Relaxed structures from a DFT study of SiH(CH3)3 adsorbed on Mo(110)

They can include metastable forms and reference structures, such as a clean host or a free molecule. Learned potentials proposed many of the starting structures, and made any amorphous part.

A slab (C3H10Mo64Si), relaxed in rev-vdW-DF2 with the first 32 atoms held:
78
Lattice="10.9074 0 0 -3.6358 10.2836 0 0 0 25" pbc="T T F"
Mo 0 0 6
Mo 2.727 0 6
Mo 5.454 0 6
Mo 8.181 0 6
Mo -0.909 2.571 6
Mo 1.818 2.571 6
Mo 4.545 2.571 6
Mo 7.272 2.571 6
Mo -1.818 5.142 6
Mo 0.909 5.142 6
Mo 3.636 5.142 6
Mo 6.363 5.142 6
Mo -2.727 7.713 6
Mo 0 7.713 6
Mo 2.727 7.713 6
Mo 5.454 7.713 6
Mo 0.909 1.285 8.226
Mo 3.636 1.285 8.226
Mo 6.363 1.285 8.226
Mo 9.089 1.285 8.226
Mo 0 3.856 8.226
Mo 2.727 3.856 8.226
Mo 5.454 3.856 8.226
Mo 8.181 3.856 8.226
Mo -0.909 6.427 8.226
Mo 1.818 6.427 8.226
Mo 4.545 6.427 8.226
Mo 7.272 6.427 8.226
Mo -1.818 8.998 8.226
Mo 0.909 8.998 8.226
Mo 3.636 8.998 8.226
Mo 6.363 8.998 8.226
Mo 0 0 10.47
Mo 5.453 0.001 10.457
Mo 8.18 0.001 10.463
Mo 1.821 2.575 10.469
Mo 4.541 2.573 10.465
Mo 7.271 2.571 10.458
Mo 9.997 2.571 10.463
Mo -1.819 5.142 10.457
Mo 0.912 5.139 10.465
Mo 3.637 5.141 10.47
Mo 6.359 5.145 10.465
Mo -2.725 7.712 10.463
Mo -0.001 7.713 10.456
Mo 2.731 7.711 10.465
Mo 5.452 7.708 10.468
Mo -0.908 10.282 10.463
Mo 0.903 1.275 12.6
Mo 3.638 1.268 12.589
Mo 6.364 1.285 12.606
Mo 9.085 1.288 12.599
Mo 2.727 3.845 12.648
Mo 5.47 3.845 12.577
Mo -0.021 3.853 12.585
Mo 8.181 3.855 12.606
Mo -0.91 6.428 12.607
Mo 1.796 6.442 12.569
Mo 4.556 6.431 12.649
Mo 7.289 6.432 12.589
Mo -1.813 8.995 12.6
Mo 0.908 8.999 12.606
Mo 3.632 9.019 12.584
Mo 6.371 9.008 12.6
H 2.072 4.34 14.825
H 3.862 6.886 14.817
H 3.586 3.385 15.209
H 5.273 5.782 15.199
C 2.723 3.925 15.64
C 4.476 6.415 15.631
H 2.102 3.195 16.179
H 4.957 7.248 16.165
H 1.289 6.8 16.282
Si 3.291 5.391 16.681
C 1.815 6.432 17.179
H 1.096 5.853 17.776
H 2.12 7.308 17.771
H 4.02 4.883 17.887

A slab (C3H10Mo64Si), relaxed in rev-vdW-DF2 with the first 32 atoms held:
78
Lattice="10.9074 0 0 -3.6358 10.2836 0 0 0 25" pbc="T T F"
Mo 0 0 6
Mo 2.727 0 6
Mo 5.454 0 6
Mo 8.181 0 6
Mo -0.909 2.571 6
Mo 1.818 2.571 6
Mo 4.545 2.571 6
Mo 7.272 2.571 6
Mo -1.818 5.142 6
Mo 0.909 5.142 6
Mo 3.636 5.142 6
Mo 6.363 5.142 6
Mo -2.727 7.713 6
Mo 0 7.713 6
Mo 2.727 7.713 6
Mo 5.454 7.713 6
Mo 0.909 1.285 8.226
Mo 3.636 1.285 8.226
Mo 6.363 1.285 8.226
Mo 9.089 1.285 8.226
Mo 0 3.856 8.226
Mo 2.727 3.856 8.226
Mo 5.454 3.856 8.226
Mo 8.181 3.856 8.226
Mo -0.909 6.427 8.226
Mo 1.818 6.427 8.226
Mo 4.545 6.427 8.226
Mo 7.272 6.427 8.226
Mo -1.818 8.998 8.226
Mo 0.909 8.998 8.226
Mo 3.636 8.998 8.226
Mo 6.363 8.998 8.226
Mo 2.721 0.011 10.466
Mo 5.448 0.003 10.453
Mo -0.9 2.566 10.465
Mo 1.821 2.568 10.462
Mo 4.55 2.569 10.462
Mo 7.269 2.575 10.452
Mo -1.819 5.144 10.454
Mo 0.914 5.139 10.455
Mo 3.64 5.141 10.47
Mo 6.359 5.14 10.458
Mo -0.003 7.713 10.458
Mo 2.726 7.713 10.461
Mo 5.454 7.713 10.467
Mo 8.169 7.713 10.466
Mo -3.629 10.28 10.475
Mo 4.552 10.281 10.468
Mo 3.656 1.277 12.597
Mo 6.352 1.288 12.61
Mo 9.047 1.317 12.568
Mo -0.01 3.887 12.573
Mo 2.74 3.861 12.594
Mo 5.461 3.857 12.606
Mo 8.187 3.854 12.6
Mo -0.877 6.411 12.599
Mo 1.818 6.429 12.6
Mo 4.551 6.419 12.605
Mo 7.256 6.417 12.606
Mo -1.824 9.004 12.643
Mo 0.913 8.992 12.598
Mo 3.6 9.003 12.579
Mo 0.928 1.29 12.712
Mo 6.319 9.013 12.706
H -2.166 7.297 13.692
H 0.687 2.309 14.557
H 5.407 8.865 14.628
Si -2.97 9.872 14.842
C 0.639 1.459 15.31
C 6.23 9.146 15.356
H -0.292 1.669 15.858
H 6.409 8.22 15.922
H 1.509 1.654 15.956
H -0.775 9.537 16.024
H 5.73 9.886 16.001
H -1.742 8.04 16.069
C -1.792 9.135 16.144
H -2.163 9.404 17.148

A slab (C3H10Mo64Si), relaxed in rev-vdW-DF2 with the first 32 atoms held:
78
Lattice="10.9074 0 0 -3.6358 10.2836 0 0 0 25" pbc="T T F"
Mo 0 0 6
Mo 2.727 0 6
Mo 5.454 0 6
Mo 8.181 0 6
Mo -0.909 2.571 6
Mo 1.818 2.571 6
Mo 4.545 2.571 6
Mo 7.272 2.571 6
Mo -1.818 5.142 6
Mo 0.909 5.142 6
Mo 3.636 5.142 6
Mo 6.363 5.142 6
Mo -2.727 7.713 6
Mo 0 7.713 6
Mo 2.727 7.713 6
Mo 5.454 7.713 6
Mo 0.909 1.285 8.226
Mo 3.636 1.285 8.226
Mo 6.363 1.285 8.226
Mo 9.089 1.285 8.226
Mo 0 3.856 8.226
Mo 2.727 3.856 8.226
Mo 5.454 3.856 8.226
Mo 8.181 3.856 8.226
Mo -0.909 6.427 8.226
Mo 1.818 6.427 8.226
Mo 4.545 6.427 8.226
Mo 7.272 6.427 8.226
Mo -1.818 8.998 8.226
Mo 0.909 8.998 8.226
Mo 3.636 8.998 8.226
Mo 6.363 8.998 8.226
Mo 0.001 -0.001 10.456
Mo 2.725 0.001 10.463
Mo 5.456 0.005 10.469
Mo 8.177 0.002 10.465
Mo 1.819 2.57 10.457
Mo 4.548 2.568 10.465
Mo 7.27 2.572 10.47
Mo 9.996 2.574 10.465
Mo 0.91 5.141 10.463
Mo 3.637 5.141 10.458
Mo 6.366 5.14 10.465
Mo 9.086 5.138 10.469
Mo -2.728 7.714 10.463
Mo 0 7.713 10.47
Mo 2.728 7.712 10.463
Mo 5.455 7.712 10.457
Mo 0.91 1.285 12.606
Mo 3.618 1.281 12.589
Mo 6.351 1.282 12.65
Mo 9.111 1.27 12.569
Mo 0.02 3.859 12.585
Mo 2.726 3.857 12.605
Mo 5.438 3.868 12.577
Mo 8.18 3.868 12.646
Mo -0.904 6.437 12.601
Mo 1.822 6.424 12.599
Mo 4.544 6.427 12.606
Mo 7.269 6.445 12.589
Mo -1.823 9.001 12.6
Mo 0.901 8.989 12.6
Mo 3.64 8.977 12.584
Mo 6.364 8.997 12.606
H 7.042 0.826 14.81
H 8.823 3.382 14.835
H 5.633 1.932 15.201
H 7.317 4.335 15.247
C 6.428 1.293 15.628
C 8.18 3.784 15.663
H 5.944 0.456 16.154
H 8.81 4.502 16.209
H 9.616 0.897 16.253
Si 7.618 2.303 16.685
C 9.096 1.252 17.159
H 8.792 0.368 17.739
H 9.82 1.821 17.761
H 6.896 2.791 17.903

A slab (C3H10Mo64Si), relaxed in rev-vdW-DF2 with the first 32 atoms held:
78
Lattice="10.9074 0 0 -3.6358 10.2836 0 0 0 25" pbc="T T F"
Mo 0 0 6
Mo 2.727 0 6
Mo 5.454 0 6
Mo 8.181 0 6
Mo -0.909 2.571 6
Mo 1.818 2.571 6
Mo 4.545 2.571 6
Mo 7.272 2.571 6
Mo -1.818 5.142 6
Mo 0.909 5.142 6
Mo 3.636 5.142 6
Mo 6.363 5.142 6
Mo -2.727 7.713 6
Mo 0 7.713 6
Mo 2.727 7.713 6
Mo 5.454 7.713 6
Mo 0.909 1.285 8.226
Mo 3.636 1.285 8.226
Mo 6.363 1.285 8.226
Mo 9.089 1.285 8.226
Mo 0 3.856 8.226
Mo 2.727 3.856 8.226
Mo 5.454 3.856 8.226
Mo 8.181 3.856 8.226
Mo -0.909 6.427 8.226
Mo 1.818 6.427 8.226
Mo 4.545 6.427 8.226
Mo 7.272 6.427 8.226
Mo -1.818 8.998 8.226
Mo 0.909 8.998 8.226
Mo 3.636 8.998 8.226
Mo 6.363 8.998 8.226
Mo 2.726 0 10.461
Mo 5.454 0.001 10.467
Mo 8.169 0.001 10.466
Mo 10.904 0 10.458
Mo 1.812 2.574 10.453
Mo 4.552 2.569 10.468
Mo 7.279 2.567 10.474
Mo 9.993 2.582 10.466
Mo -1.815 5.139 10.462
Mo 0.914 5.14 10.462
Mo 3.633 5.146 10.452
Mo 6.371 5.137 10.465
Mo -2.722 7.71 10.455
Mo 0.005 7.711 10.47
Mo 2.723 7.711 10.458
Mo 5.453 7.715 10.454
Mo 0.912 1.279 12.598
Mo 3.6 1.29 12.579
Mo 9.083 1.291 12.643
Mo 0.02 3.848 12.597
Mo 2.716 3.859 12.61
Mo 5.412 3.888 12.568
Mo -0.896 6.432 12.594
Mo 1.825 6.428 12.606
Mo 4.551 6.425 12.6
Mo 7.262 6.457 12.573
Mo -1.818 9 12.6
Mo 0.915 8.99 12.605
Mo 3.62 8.988 12.606
Mo 6.394 8.981 12.599
Mo 6.319 1.3 12.705
Mo 8.2 3.861 12.712
H 5.106 9.867 13.694
H 5.402 1.151 14.625
H 7.958 4.879 14.558
Si 7.932 2.159 14.841
C 7.905 4.029 15.31
C 6.222 1.436 15.353
H 6.399 0.512 15.923
H 6.972 4.241 15.854
H 10.123 1.822 16.027
H 5.72 2.178 15.994
H 8.772 4.223 15.96
H 9.159 0.325 16.066
C 9.107 1.419 16.144
H 8.733 1.685 17.148

A slab (C3H10Mo64Si), relaxed in rev-vdW-DF2 with the first 32 atoms held:
78
Lattice="10.9074 0 0 -3.6358 10.2836 0 0 0 25" pbc="T T F"
Mo 0 0 6
Mo 2.727 0 6
Mo 5.454 0 6
Mo 8.181 0 6
Mo -0.909 2.571 6
Mo 1.818 2.571 6
Mo 4.545 2.571 6
Mo 7.272 2.571 6
Mo -1.818 5.142 6
Mo 0.909 5.142 6
Mo 3.636 5.142 6
Mo 6.363 5.142 6
Mo -2.727 7.713 6
Mo 0 7.713 6
Mo 2.727 7.713 6
Mo 5.454 7.713 6
Mo 0.909 1.285 8.226
Mo 3.636 1.285 8.226
Mo 6.363 1.285 8.226
Mo 9.089 1.285 8.226
Mo 0 3.856 8.226
Mo 2.727 3.856 8.226
Mo 5.454 3.856 8.226
Mo 8.181 3.856 8.226
Mo -0.909 6.427 8.226
Mo 1.818 6.427 8.226
Mo 4.545 6.427 8.226
Mo 7.272 6.427 8.226
Mo -1.818 8.998 8.226
Mo 0.909 8.998 8.226
Mo 3.636 8.998 8.226
Mo 6.363 8.998 8.226
Mo 0.001 -0.001 10.463
Mo 2.727 0 10.46
Mo 1.818 2.571 10.463
Mo 4.545 2.57 10.461
Mo 7.27 2.572 10.463
Mo 9.996 2.567 10.467
Mo -1.817 5.143 10.465
Mo 0.912 5.144 10.466
Mo 3.638 5.14 10.462
Mo 6.364 5.142 10.46
Mo -2.728 7.712 10.46
Mo -0.002 7.714 10.462
Mo 2.728 7.715 10.466
Mo 5.45 7.715 10.465
Mo 1.822 10.28 10.467
Mo 4.544 10.282 10.465
Mo 0.912 1.286 12.6
Mo 3.632 1.29 12.598
Mo 6.362 1.298 12.588
Mo 9.094 1.294 12.595
Mo 0.001 3.856 12.604
Mo 2.728 3.852 12.601
Mo 5.454 3.853 12.604
Mo 8.179 3.86 12.6
Mo -0.915 6.425 12.598
Mo 1.81 6.416 12.591
Mo 4.549 6.408 12.582
Mo 7.272 6.425 12.601
Mo -1.822 8.998 12.599
Mo 0.895 8.992 12.593
Mo 3.632 8.999 12.647
Mo 6.378 8.999 12.585
H 3.575 8.278 14.768
H 0.476 8.487 15.4
H 3.589 9.987 15.431
C 3.73 8.923 15.676
H 2.266 6.016 15.942
H 4.77 8.768 15.996
H 0.701 9.998 16.32
C 0.743 8.9 16.392
C 2.502 6.421 16.941
Si 2.442 8.296 16.913
H -0.038 8.573 17.095
H 3.501 6.051 17.22
H 1.774 6.002 17.651
H 2.782 8.849 18.264
